Relaxed crystal structures

TlCu2O2 (Imma), relaxed in r2SCAN:
{"group": "Imma", "cell": {"a": 5.498, "b": 6.1, "c": 8.956}, "sites": [["Tl", "4e", 0, 0.25, 0.6059], ["Cu", "4a", 0, 0, 0], ["Cu", "4c", 0.25, 0.25, 0.25], ["O", "8h", 0, 0.0349, 0.2018]]}
